Relaxed surfaces of BaAl2C2 (P-3m1)

Miller indices refer to the conventional cell with roughly a = 3.6 Å, c = 6.9 Å. A slab's termination, or an adsorbate's site, needn't be the most stable one. Unless it was free, the lattice is the bulk crystal's, which may come from another functional.

A (01-11) slab (24 Al, 12 Ba and 24 C atoms), relaxed in r2SCAN:
60
Lattice="7.1063 0 0 -1.7766 7.6372 0 0 0 31.4958" pbc="T T F"
Ba -0.026 0.727 7.689
Al 1.764 4.268 8.223
Al 5.329 4.417 8.276
Ba 1.764 7.432 8.384
C 3.515 5.12 8.66
C 0.025 5.152 8.681
C 1.747 2.392 8.888
C 5.348 2.456 8.87
Al 3.56 3.13 9.625
Al -0.019 3.204 9.687
Al -0.031 5.627 10.736
Al 3.569 5.595 10.709
Ba 1.732 1.08 11.441
Ba 5.359 1.067 11.438
C 1.774 6.442 11.409
C 5.316 6.396 11.481
C 3.544 3.646 11.602
C -0.004 3.67 11.637
Al 1.776 4.459 12.323
Al 5.317 4.454 12.345
Al 1.771 6.836 13.523
Al 5.321 6.824 13.54
C 1.768 0.022 14.26
C 5.324 0.026 14.26
Ba 3.548 2.431 14.277
Ba -0.008 2.453 14.302
C 1.772 4.894 14.365
C 5.321 4.874 14.39
Al -0.004 5.705 15.128
Al 3.544 5.701 15.129
Al 1.768 0.438 16.314
Al 5.325 0.441 16.313
C -0.009 1.248 17.077
C 3.549 1.268 17.052
Ba 1.772 3.69 17.14
Ba 5.322 3.711 17.166
C -0.004 6.12 17.182
C 3.545 6.117 17.182
Al 5.322 6.944 17.919
Al 1.772 6.955 17.902
Al -0.012 1.683 19.119
Al 3.553 1.688 19.097
C 1.767 2.472 19.805
C 5.326 2.496 19.84
Ba 0.032 5.062 20.001
Ba 3.511 5.076 20.004
C 5.319 7.338 20.033
C 1.777 7.383 19.961
Al 1.794 0.515 20.706
Al 5.3 0.548 20.733
Al 1.782 2.938 21.755
Al 5.31 3.013 21.817
C 3.522 3.687 22.572
C 0.016 3.75 22.554
C 1.738 0.99 22.761
C 5.355 1.023 22.782
Ba 5.33 6.348 23.058
Al 3.541 1.726 23.166
Al -0.001 1.874 23.219
Ba 1.79 5.415 23.753

A (10-10) slab (20 Al, 10 Ba and 20 C atoms), relaxed in r2SCAN:
50
Lattice="6.9898 0 0 0 7.1063 0 0 0 31.1855" pbc="T T F"
Ba 1.61 0 7.218
C 2.263 1.71 9.095
C 2.263 5.397 9.096
Al 4.212 1.76 9.26
Al 4.212 5.347 9.261
C 4.805 0.001 10.031
Al 2.569 3.553 9.964
C 4.719 3.553 9.972
Al 2.629 0.001 10.166
Ba 0.006 1.807 10.694
Ba 0.006 5.3 10.694
C 2.173 3.553 12.013
C 2.196 0.001 12.106
Al 4.359 0.001 12.133
Al 4.308 3.553 12.05
C 4.775 1.79 13.042
C 4.777 5.317 13.038
Al 2.627 1.791 13.053
Al 2.627 5.316 13.051
Ba 0.033 0.001 14.006
Ba 6.972 3.553 14.003
C 2.197 1.782 15.09
Al 4.336 1.779 15.095
C 2.195 5.324 15.084
Al 4.342 5.327 15.092
Al 2.648 3.555 16.094
C 4.795 3.558 16.101
Al 2.653 7.104 16.091
C 4.793 7.101 16.096
Ba 6.957 1.776 17.179
Ba 0.018 5.33 17.183
C 2.213 3.566 18.148
Al 4.362 3.567 18.134
C 2.214 7.093 18.144
Al 4.363 7.092 18.133
Al 2.63 1.776 19.052
C 4.794 1.776 19.08
Al 2.682 5.33 19.135
C 4.817 5.33 19.172
Ba 6.984 3.582 20.491
Ba 6.984 7.076 20.492
Al 4.361 1.776 21.02
C 2.184 1.776 21.154
C 2.271 5.33 21.213
Al 4.421 5.329 21.221
Al 2.777 0.017 21.926
Al 2.777 3.536 21.925
C 4.727 0.066 22.09
C 4.726 3.486 22.09
Ba 5.38 1.777 23.968
